Relaxed structures: β-Ga2O3/β-AlIn0.25Ga0.75O3 on β-AlIn0.5Ga0.5O3(−201)

Each layer is strained to the substrate's lattice, and an alloy is one ordered cell. In a superlattice, the layers' middles were held while the interfaces relaxed.

Bulk beta-AlIn0.25Ga0.75O3, strained in its (-201) plane (AlIn0.25Ga0.75O3), relaxed in r2SCAN:
{"group": "Pm", "cell": {"a": 5.775, "b": 3.068, "c": 12.176, "beta": 101.75}, "sites": [["Al", "1a", 0.1964, 0, 0.9084], ["Al", "1a", 0.3316, 0, 0.6687], ["Al", "1b", 0.2947, 0.5, 0.1458], ["Al", "1b", 0.6843, 0.5, 0.8418], ["Ga", "1a", 0.7844, 0, 0.0794], ["Ga", "1b", 0.2126, 0.5, 0.4221], ["Ga", "1b", 0.819, 0.5, 0.6052], ["In", "1a", 0.6757, 0, 0.3403], ["O", "1a", 0.0996, 0, 0.1475], ["O", "1a", 0.279, 0, 0.5087], ["O", "1a", 0.4314, 0, 0.8285], ["O", "1a", 0.5361, 0, 0.1569], ["O", "1a", 0.7656, 0, 0.5202], ["O", "1a", 0.8892, 0, 0.8403], ["O", "1b", 0.1352, 0.5, 0.6693], ["O", "1b", 0.2404, 0.5, 0.9864], ["O", "1b", 0.4038, 0.5, 0.3151], ["O", "1b", 0.5729, 0.5, 0.6841], ["O", "1b", 0.7314, 0.5, 0.9948], ["O", "1b", 0.9168, 0.5, 0.3365]]}

A superlattice of the two layers (12 Al, 33 Ga, 3 In and 72 O atoms), relaxed in r2SCAN:
120
Lattice="14.9797 0 0 0 3.068 0 5.9004 0 27.713" pbc="T T T"
Ga 2.217 1.534 0.031
Al 12.67 1.534 0.009
O 3.18 0 1.046
O 13.348 0 0.962
O 11.017 1.534 0.966
O 5.858 1.534 1.116
O 8.477 0 1.243
O 0.704 1.534 1.269
Ga 7.558 1.534 1.719
Al 14.929 0 1.781
Ga 11.202 1.534 2.819
Ga 3.394 0 2.9
O 10.328 0 3.337
O 2.519 1.534 3.41
O 15.125 0 3.58
O 7.412 1.534 3.574
O 5.035 0 3.71
O 12.823 1.534 3.666
In 8.577 0 4.574
Al 13.498 0 4.588
Al 1.129 1.534 4.599
Al 5.698 1.534 4.627
O 14.461 1.534 5.536
O 1.834 0 5.554
O 6.625 0 5.617
O 9.39 1.534 5.716
O 12.032 0 5.798
O 4.229 1.534 5.826
Al 3.452 0 6.341
Ga 11.108 1.534 6.289
Ga 14.691 1.534 7.393
Ga 6.874 0 7.471
O 13.826 0 7.929
O 6.013 1.534 8.005
O 3.636 0 8.155
O 10.922 1.534 8.151
O 8.52 0 8.294
O 16.308 1.534 8.257
Al 2.011 0 9.166
In 12.094 0 9.19
Al 4.624 1.534 9.215
Al 9.188 1.534 9.206
O 5.335 0 10.134
O 10.14 0 10.221
O 2.963 1.534 10.166
O 12.92 1.534 10.34
O 15.526 0 10.374
O 7.733 1.534 10.438
Al 6.936 0 10.928
Ga 14.646 1.534 10.938
Ga 3.033 1.534 12.048
Ga 10.452 0 12.075
O 17.123 0 12.586
O 9.582 1.534 12.613
O 7.019 0 12.746
O 14.58 1.534 12.814
O 12.134 0 12.861
O 4.684 1.534 12.853
Al 5.369 0 13.763
Ga 15.59 0 13.827
Ga 8.059 1.534 13.799
Al 12.841 1.534 13.758
O 8.777 0 14.789
O 13.798 0 14.773
O 6.31 1.534 14.773
O 16.308 1.534 14.803
O 3.913 0 14.972
O 11.38 1.534 14.976
Ga 10.487 0 15.516
Ga 18.011 1.534 15.525
Ga 13.944 0 16.643
Ga 6.463 1.534 16.645
O 5.602 0 17.207
O 13.089 1.534 17.21
O 10.59 0 17.399
O 15.622 0 17.417
O 8.136 1.534 17.42
O 18.087 1.534 17.403
Ga 4.089 0 18.446
Ga 8.837 0 18.395
Ga 11.579 1.534 18.446
Ga 16.321 1.534 18.394
O 12.269 0 19.434
O 17.312 0 19.44
O 4.779 1.534 19.434
O 9.823 1.534 19.44
O 7.325 0 19.648
O 14.815 1.534 19.648
Ga 13.946 0 20.193
Ga 6.456 1.534 20.193
Ga 17.425 0 21.308
Ga 9.935 1.534 21.308
O 9.066 0 21.853
O 16.556 1.534 21.853
O 14.058 0 22.061
O 19.102 0 22.066
O 6.569 1.534 22.061
O 11.612 1.534 22.066
Ga 7.53 0 23.066
Ga 12.302 0 23.055
Ga 15.049 1.534 23.066
Ga 19.792 1.534 23.055
O 8.211 1.534 24.049
O 13.304 1.534 24.047
O 5.778 0 24.079
O 15.725 0 24.095
O 10.798 0 24.309
O 18.265 1.534 24.271
Ga 17.415 0 24.85
Ga 9.882 1.534 24.774
Ga 5.827 0 25.943
Ga 13.58 1.534 25.885
O 12.735 0 26.436
O 19.95 1.534 26.491
O 9.861 1.534 26.628
O 7.468 0 26.745
O 17.634 0 26.709
O 15.22 1.534 26.711
In 10.989 0 27.656
Ga 15.899 0 27.701
